Relaxed structures from a DFT study of the etch step *GaCl2 + HF(g) → *GaCl2-F + H (on 1 N) (HF splitting its H-F bond) on GaN(0001), with three Cl for every four top Ga atoms

They can include metastable forms and reference structures, such as a clean host or a free molecule. Learned potentials proposed many of the starting structures, and made any amorphous part.

A slab (Cl9FGa48H10N48), relaxed in r2SCAN+rVV10 with the first 57 atoms held:
116
Lattice="11.0056 0 0 -5.5028 9.5311 0 0 0 27.5" pbc="T T F"
H 1.829 0.009 6
H -0.906 1.589 6
H 1.829 3.167 6
H 7.332 3.187 6
H 4.597 4.766 6
H 7.332 6.345 6
H 1.829 6.364 6
H -0.906 7.943 6
H 1.829 9.522 6
N 7.339 0.003 7.02
N 4.586 1.589 6.954
N 10.085 1.589 7.02
N 1.836 3.18 7.02
N 7.339 3.174 7.02
N -0.917 4.766 6.954
N 4.582 4.766 7.02
N -3.667 6.357 7.02
N 1.836 6.351 7.02
N -0.921 7.943 7.02
N 4.586 7.943 6.954
N -3.667 9.528 7.02
Ga 3.708 0.068 7.603
Ga 0.917 1.589 7.639
Ga 6.341 1.589 7.603
Ga 3.708 3.109 7.603
Ga -1.795 3.245 7.603
Ga 0.838 4.766 7.603
Ga 6.42 4.766 7.639
Ga -1.795 6.286 7.603
Ga 3.708 6.422 7.603
Ga 0.917 7.943 7.639
Ga 6.341 7.943 7.603
Ga 3.708 9.463 7.603
N 3.668 0 9.56
N 9.171 0 9.56
N 0.917 1.589 9.56
N 6.42 1.589 9.56
N -1.834 3.177 9.56
N 3.668 3.177 9.56
N 0.917 4.766 9.56
N 6.42 4.766 9.56
N -1.834 6.354 9.56
N 3.668 6.354 9.56
N -4.586 7.943 9.56
N 0.917 7.943 9.56
Ga 1.834 0 10.198
Ga 7.337 0 10.198
Ga -0.917 1.589 10.198
Ga 4.586 1.589 10.198
Ga 1.834 3.177 10.198
Ga 7.337 3.177 10.198
Ga -0.917 4.766 10.198
Ga 4.586 4.766 10.198
Ga -3.669 6.354 10.198
Ga 1.834 6.354 10.198
Ga -0.917 7.943 10.198
Ga 4.586 7.943 10.198
N 7.336 0.01 12.114
N -0.903 1.587 12.139
N 4.577 1.577 12.145
N 7.348 3.204 12.13
N 4.586 4.742 12.149
N -0.912 4.765 12.146
N 1.834 6.354 12.127
N -0.913 7.929 12.13
N 1.842 3.181 12.156
N 7.32 6.374 12.152
N 4.576 7.937 12.154
N -3.674 9.528 12.157
Ga 6.427 1.608 12.731
Ga 0.927 7.949 12.749
Ga 9.162 0.008 12.771
Ga 0.928 1.595 12.817
Ga -1.823 3.171 12.782
Ga 3.672 3.156 12.832
Ga 0.925 4.775 12.8
Ga 6.417 4.78 12.802
Ga -1.846 6.349 12.78
Ga 3.66 6.331 12.782
Ga 6.398 7.958 12.836
Ga -1.832 9.505 12.788
N 6.446 1.637 14.647
N 9.127 0.026 14.707
N -1.814 3.171 14.732
N 6.419 4.788 14.744
N -1.861 6.341 14.722
N 3.639 6.297 14.713
N 0.94 7.977 14.664
N -1.816 9.456 14.733
N 0.934 1.6 14.755
N 3.688 3.108 14.817
N 0.929 4.797 14.754
N 6.35 7.974 14.829
Ga 7.289 0.032 15.336
Ga 4.636 1.495 15.348
Ga 7.344 3.198 15.321
Ga -0.907 4.776 15.318
Ga 1.847 0.018 15.448
Ga -0.903 1.571 15.394
Ga 4.586 4.743 15.426
Ga 1.81 6.417 15.425
Ga 7.314 6.374 15.434
Ga -0.869 7.879 15.367
Ga 4.47 7.936 15.355
Ga 1.834 3.183 15.46
Cl 5.71 0.503 17.196
F -1.195 4.354 17.204
Cl 0.027 6.815 17.217
Cl 3.129 7.818 17.219
H -2.086 3.885 17.447
Cl 2.376 0.318 17.522
Cl 10.113 1.211 17.522
Cl 7.425 3.133 17.551
Cl 1.645 3.604 17.561
Cl 4.632 4.826 17.568
Cl -3.469 6.548 17.566

A slab (Cl9FGa48H10N48), relaxed in r2SCAN+rVV10 with the first 57 atoms held:
116
Lattice="11.0056 0 0 -5.5028 9.5311 0 0 0 27.5" pbc="T T F"
H 1.829 0.009 6
H -0.906 1.589 6
H 1.829 3.167 6
H 7.332 3.187 6
H 4.597 4.766 6
H 7.332 6.345 6
H 1.829 6.364 6
H -0.906 7.943 6
H 1.829 9.522 6
N 7.339 0.003 7.02
N 4.586 1.589 6.954
N 10.085 1.589 7.02
N 1.836 3.18 7.02
N 7.339 3.174 7.02
N -0.917 4.766 6.954
N 4.582 4.766 7.02
N -3.667 6.357 7.02
N 1.836 6.351 7.02
N -0.921 7.943 7.02
N 4.586 7.943 6.954
N -3.667 9.528 7.02
Ga 3.708 0.068 7.603
Ga 0.917 1.589 7.639
Ga 6.341 1.589 7.603
Ga 3.708 3.109 7.603
Ga -1.795 3.245 7.603
Ga 0.838 4.766 7.603
Ga 6.42 4.766 7.639
Ga -1.795 6.286 7.603
Ga 3.708 6.422 7.603
Ga 0.917 7.943 7.639
Ga 6.341 7.943 7.603
Ga 3.708 9.463 7.603
N 3.668 0 9.56
N 9.171 0 9.56
N 0.917 1.589 9.56
N 6.42 1.589 9.56
N -1.834 3.177 9.56
N 3.668 3.177 9.56
N 0.917 4.766 9.56
N 6.42 4.766 9.56
N -1.834 6.354 9.56
N 3.668 6.354 9.56
N -4.586 7.943 9.56
N 0.917 7.943 9.56
Ga 1.834 0 10.198
Ga 7.337 0 10.198
Ga -0.917 1.589 10.198
Ga 4.586 1.589 10.198
Ga 1.834 3.177 10.198
Ga 7.337 3.177 10.198
Ga -0.917 4.766 10.198
Ga 4.586 4.766 10.198
Ga -3.669 6.354 10.198
Ga 1.834 6.354 10.198
Ga -0.917 7.943 10.198
Ga 4.586 7.943 10.198
N 1.842 0.007 12.148
N -0.909 1.574 12.144
N 4.587 1.583 12.139
N 1.832 3.18 12.115
N 7.329 3.175 12.147
N -0.95 4.761 12.129
N 4.603 4.755 12.137
N 1.851 6.363 12.13
N 7.317 6.377 12.149
N -0.887 7.925 12.137
N 7.326 0.009 12.163
N 4.581 7.944 12.159
Ga 0.903 4.775 12.7
Ga 0.927 1.603 12.785
Ga 6.404 1.599 12.827
Ga 3.664 3.172 12.763
Ga 9.162 3.151 12.778
Ga 6.433 4.773 12.808
Ga 3.685 6.335 12.794
Ga -1.854 6.367 12.774
Ga 0.942 7.935 12.826
Ga -4.598 7.972 12.826
Ga -1.809 9.51 12.768
Ga 3.657 9.528 12.82
N 0.868 4.782 14.603
N 0.951 1.644 14.731
N 9.166 3.139 14.729
N 3.638 3.172 14.692
N 3.702 6.296 14.739
N -1.864 6.361 14.715
N -1.771 9.473 14.695
N 9.151 0.007 14.767
N 6.373 1.623 14.801
N 6.455 4.788 14.751
N 0.98 7.902 14.789
N -4.599 8.029 14.804
Ga -0.939 4.768 15.191
Ga 1.83 3.269 15.339
Ga 1.907 0.078 15.359
Ga -0.889 1.568 15.401
Ga 4.512 1.592 15.397
Ga 7.339 3.193 15.428
Ga 4.621 4.713 15.395
Ga 1.87 6.273 15.373
Ga -3.682 6.403 15.428
Ga -0.874 7.895 15.417
Ga 4.549 7.937 15.442
Ga 7.324 0.011 15.466
F -0.884 4.627 17.086
Cl 2.936 1.123 17.22
Cl 1.945 4.796 17.22
Cl 4.895 3.825 17.388
H -1.784 4.108 17.429
Cl -0.431 1.416 17.516
Cl -0.699 7.563 17.533
Cl 3.962 7.622 17.503
Cl 6.988 0.331 17.567
Cl 7.862 3.354 17.634
Cl -3.83 6.649 17.558

A slab (Cl9FGa48H10N48), relaxed in r2SCAN+rVV10 with the first 57 atoms held:
116
Lattice="11.0056 0 0 -5.5028 9.5311 0 0 0 27.5" pbc="T T F"
H 1.829 0.009 6
H -0.906 1.589 6
H 1.829 3.167 6
H 7.332 3.187 6
H 4.597 4.766 6
H 7.332 6.345 6
H 1.829 6.364 6
H -0.906 7.943 6
H 1.829 9.522 6
N 7.339 0.003 7.02
N 4.586 1.589 6.954
N 10.085 1.589 7.02
N 1.836 3.18 7.02
N 7.339 3.174 7.02
N -0.917 4.766 6.954
N 4.582 4.766 7.02
N -3.667 6.357 7.02
N 1.836 6.351 7.02
N -0.921 7.943 7.02
N 4.586 7.943 6.954
N -3.667 9.528 7.02
Ga 3.708 0.068 7.603
Ga 0.917 1.589 7.639
Ga 6.341 1.589 7.603
Ga 3.708 3.109 7.603
Ga -1.795 3.245 7.603
Ga 0.838 4.766 7.603
Ga 6.42 4.766 7.639
Ga -1.795 6.286 7.603
Ga 3.708 6.422 7.603
Ga 0.917 7.943 7.639
Ga 6.341 7.943 7.603
Ga 3.708 9.463 7.603
N 3.668 0 9.56
N 9.171 0 9.56
N 0.917 1.589 9.56
N 6.42 1.589 9.56
N -1.834 3.177 9.56
N 3.668 3.177 9.56
N 0.917 4.766 9.56
N 6.42 4.766 9.56
N -1.834 6.354 9.56
N 3.668 6.354 9.56
N -4.586 7.943 9.56
N 0.917 7.943 9.56
Ga 1.834 0 10.198
Ga 7.337 0 10.198
Ga -0.917 1.589 10.198
Ga 4.586 1.589 10.198
Ga 1.834 3.177 10.198
Ga 7.337 3.177 10.198
Ga -0.917 4.766 10.198
Ga 4.586 4.766 10.198
Ga -3.669 6.354 10.198
Ga 1.834 6.354 10.198
Ga -0.917 7.943 10.198
Ga 4.586 7.943 10.198
N 7.324 0.001 12.123
N -0.909 1.575 12.14
N 4.577 1.58 12.138
N 7.355 3.203 12.123
N 4.593 4.73 12.139
N 1.842 6.364 12.135
N -0.917 7.928 12.133
N 4.582 7.945 12.145
N 1.833 0.005 12.153
N 1.835 3.182 12.156
N -0.912 4.768 12.158
N 7.317 6.374 12.152
Ga 6.426 1.616 12.733
Ga 9.15 0 12.779
Ga 0.921 1.594 12.821
Ga -1.824 3.159 12.782
Ga 3.665 3.152 12.827
Ga 0.933 4.782 12.792
Ga 6.423 4.771 12.807
Ga 3.69 6.329 12.751
Ga -1.856 6.357 12.787
Ga 0.912 7.948 12.775
Ga 6.403 7.967 12.828
Ga -1.829 9.514 12.787
N 6.445 1.655 14.633
N 9.096 0.002 14.724
N -1.799 3.146 14.73
N 6.43 4.776 14.739
N -1.875 6.343 14.742
N 3.711 6.292 14.673
N 0.907 7.951 14.72
N -1.812 9.473 14.728
N 0.92 1.605 14.757
N 3.668 3.105 14.802
N 0.947 4.826 14.761
N 6.357 7.996 14.809
Ga -0.914 4.75 15.241
Ga 1.906 6.415 15.336
Ga 4.485 7.939 15.35
Ga 1.852 0.032 15.446
Ga 7.253 0.049 15.351
Ga 4.642 1.513 15.357
Ga 10.093 1.55 15.415
Ga 7.36 3.199 15.398
Ga 4.608 4.715 15.419
Ga 7.287 6.372 15.437
Ga -0.914 7.893 15.393
Ga 1.826 3.183 15.472
F -1.169 4.738 17.139
Cl 5.804 0.609 17.2
Cl 2.9 7.569 17.185
Cl 2.458 0.409 17.493
Cl 10.107 0.948 17.495
Cl 7.522 3.187 17.533
H -0.971 5.707 17.476
Cl 1.455 3.581 17.556
Cl 4.519 4.599 17.554
Cl 7.144 6.647 17.564
Cl -0.532 7.29 17.574

A slab (Cl9FGa48H10N48), relaxed in r2SCAN+rVV10 with the first 57 atoms held:
116
Lattice="11.0056 0 0 -5.5028 9.5311 0 0 0 27.5" pbc="T T F"
H 1.829 0.009 6
H -0.906 1.589 6
H 1.829 3.167 6
H 7.332 3.187 6
H 4.597 4.766 6
H 7.332 6.345 6
H 1.829 6.364 6
H -0.906 7.943 6
H 1.829 9.522 6
N 7.339 0.003 7.02
N 4.586 1.589 6.954
N 10.085 1.589 7.02
N 1.836 3.18 7.02
N 7.339 3.174 7.02
N -0.917 4.766 6.954
N 4.582 4.766 7.02
N -3.667 6.357 7.02
N 1.836 6.351 7.02
N -0.921 7.943 7.02
N 4.586 7.943 6.954
N -3.667 9.528 7.02
Ga 3.708 0.068 7.603
Ga 0.917 1.589 7.639
Ga 6.341 1.589 7.603
Ga 3.708 3.109 7.603
Ga -1.795 3.245 7.603
Ga 0.838 4.766 7.603
Ga 6.42 4.766 7.639
Ga -1.795 6.286 7.603
Ga 3.708 6.422 7.603
Ga 0.917 7.943 7.639
Ga 6.341 7.943 7.603
Ga 3.708 9.463 7.603
N 3.668 0 9.56
N 9.171 0 9.56
N 0.917 1.589 9.56
N 6.42 1.589 9.56
N -1.834 3.177 9.56
N 3.668 3.177 9.56
N 0.917 4.766 9.56
N 6.42 4.766 9.56
N -1.834 6.354 9.56
N 3.668 6.354 9.56
N -4.586 7.943 9.56
N 0.917 7.943 9.56
Ga 1.834 0 10.198
Ga 7.337 0 10.198
Ga -0.917 1.589 10.198
Ga 4.586 1.589 10.198
Ga 1.834 3.177 10.198
Ga 7.337 3.177 10.198
Ga -0.917 4.766 10.198
Ga 4.586 4.766 10.198
Ga -3.669 6.354 10.198
Ga 1.834 6.354 10.198
Ga -0.917 7.943 10.198
Ga 4.586 7.943 10.198
N 1.843 0 12.146
N 7.312 0.017 12.127
N 4.575 1.578 12.143
N 10.085 1.58 12.144
N 1.829 3.184 12.144
N 7.363 3.2 12.147
N 4.591 4.731 12.148
N -0.903 4.762 12.143
N 1.862 6.368 12.127
N 7.305 6.366 12.149
N -0.919 7.911 12.129
N 4.583 7.956 12.145
Ga 9.137 0.001 12.78
Ga 0.917 1.589 12.779
Ga 6.411 1.626 12.771
Ga 3.654 3.149 12.819
Ga -1.804 3.179 12.818
Ga 0.935 4.795 12.78
Ga 6.419 4.765 12.817
Ga -1.861 6.326 12.775
Ga 3.705 6.343 12.773
Ga 0.918 7.943 12.752
Ga 6.404 7.968 12.822
Ga -1.818 9.501 12.781
N 9.063 0.015 14.725
N 0.916 1.589 14.705
N 6.393 1.676 14.698
N 0.984 4.853 14.724
N -1.894 6.285 14.705
N 3.757 6.333 14.7
N 0.919 7.944 14.678
N -1.792 9.431 14.726
N 3.629 3.103 14.79
N -1.752 3.18 14.787
N 6.419 4.766 14.769
N 6.377 8.01 14.799
Ga 7.223 0.043 15.333
Ga 1.926 6.433 15.333
Ga -0.893 7.825 15.337
Ga 1.87 0.047 15.393
Ga 4.572 1.499 15.444
Ga 10.108 1.538 15.394
Ga 1.778 3.186 15.396
Ga 7.384 3.204 15.403
Ga 4.584 4.71 15.406
Ga -0.827 4.793 15.45
Ga 7.293 6.377 15.399
Ga 4.51 8.001 15.444
Cl 10.455 0.317 17.296
Cl 5.986 0.354 17.252
Cl 2.75 0.963 17.294
Cl 0.521 3.507 17.287
Cl -0.537 6.624 17.254
Cl 2.813 7.356 17.251
Cl 7.823 3.226 17.529
Cl 4.389 4.319 17.533
Cl 7.043 6.747 17.545
H -2.687 5.502 19.102
F -2.037 5.261 19.72
